Relaxed structures: In0.5Al0.5As0.3125P0.6875/In0.4375Ga0.5625As0.875P0.125 on InP(001)

Each layer is strained to the substrate's lattice, and an alloy is one quasirandom cell.

A superlattice of the two layers (Al14As29Ga13In21P19), relaxed in r2SCAN:
96
Lattice="8.3226 0 0 0 8.3226 0 0 0 33.9001" pbc="T T T"
Al 4.178 4.198 0.693
Al 8.316 4.249 0.663
In 8.307 8.226 0.652
Al 4.204 8.277 0.678
P 6.245 4.293 1.937
P 2.088 4.183 1.967
P 6.139 8.19 2.035
As 2.199 8.307 2.102
In 6.217 2.103 3.319
Al 2.111 2.164 3.325
Al 2.16 6.161 3.374
Al 6.166 6.213 3.358
As 8.321 6.242 4.603
As 0.108 2.075 4.721
P 4.169 6.127 4.725
As 4.057 2.187 4.821
Al 4.181 4.233 6.188
In 8.317 4.2 6.225
In 4.128 8.25 6.215
In 0.044 8.275 6.253
P 6.128 4.174 7.55
P 6.238 0 7.659
As 2.205 4.284 7.665
P 2.094 8.211 7.782
In 2.117 2.082 9.127
In 6.2 2.125 9.082
In 6.207 6.211 9.091
Al 2.111 6.256 9.138
P 0.099 6.132 10.429
P 8.309 2.192 10.54
P 4.059 6.243 10.537
P 4.173 2.085 10.645
Al 0.031 4.199 11.837
Al 4.13 4.192 11.839
Al 4.176 8.296 11.822
In 8.32 8.286 11.844
P 6.231 4.28 13.035
P 2.091 4.17 13.178
P 6.12 8.21 13.167
As 2.209 0.001 13.295
In 6.192 2.124 14.458
Al 2.118 2.16 14.537
Al 6.158 6.2 14.461
Al 2.154 6.17 14.551
As 8.286 6.242 15.737
As 0.074 2.078 15.877
P 4.19 6.133 15.864
As 4.077 2.188 16.022
In 8.299 4.209 17.373
Ga 4.174 4.263 17.359
In 4.196 8.228 17.385
In 8.271 8.271 17.393
As 2.179 4.296 18.802
As 6.131 4.182 18.854
As 2.07 8.187 18.912
P 6.235 8.299 18.943
Ga 6.194 2.058 20.195
In 2.118 2.112 20.252
Ga 2.059 6.204 20.34
Ga 6.251 6.256 20.251
As 8.196 2.176 21.609
P 8.283 6.147 21.573
As 4.28 2.068 21.733
As 4.194 6.248 21.675
Ga 8.25 4.217 22.991
In 8.26 8.274 23.031
Ga 4.219 4.174 23.051
Ga 4.22 8.305 23.076
As 2.064 4.166 24.288
As 2.176 -0.001 24.404
As 6.244 4.18 24.496
As 6.141 8.312 24.608
In 2.11 2.116 25.921
Ga 6.211 2.119 25.931
In 2.119 6.211 25.926
Ga 6.208 6.211 25.929
As 8.221 2.065 27.336
As 8.214 6.254 27.317
As 4.278 6.146 27.437
As 4.262 2.176 27.458
Ga 4.232 4.179 28.903
In 8.27 4.17 28.876
In 8.219 8.309 28.932
In 4.262 8.303 28.95
As 2.18 4.242 30.27
As 6.157 4.155 30.436
As 2.07 8.222 30.387
P 6.251 8.317 30.563
In 2.113 2.105 31.798
Ga 6.22 2.066 31.815
Ga 2.069 6.196 31.774
Ga 6.26 6.241 31.819
P 0.019 6.122 33.074
As 8.232 2.182 33.224
As 4.148 6.233 33.175
As 4.264 2.077 33.31
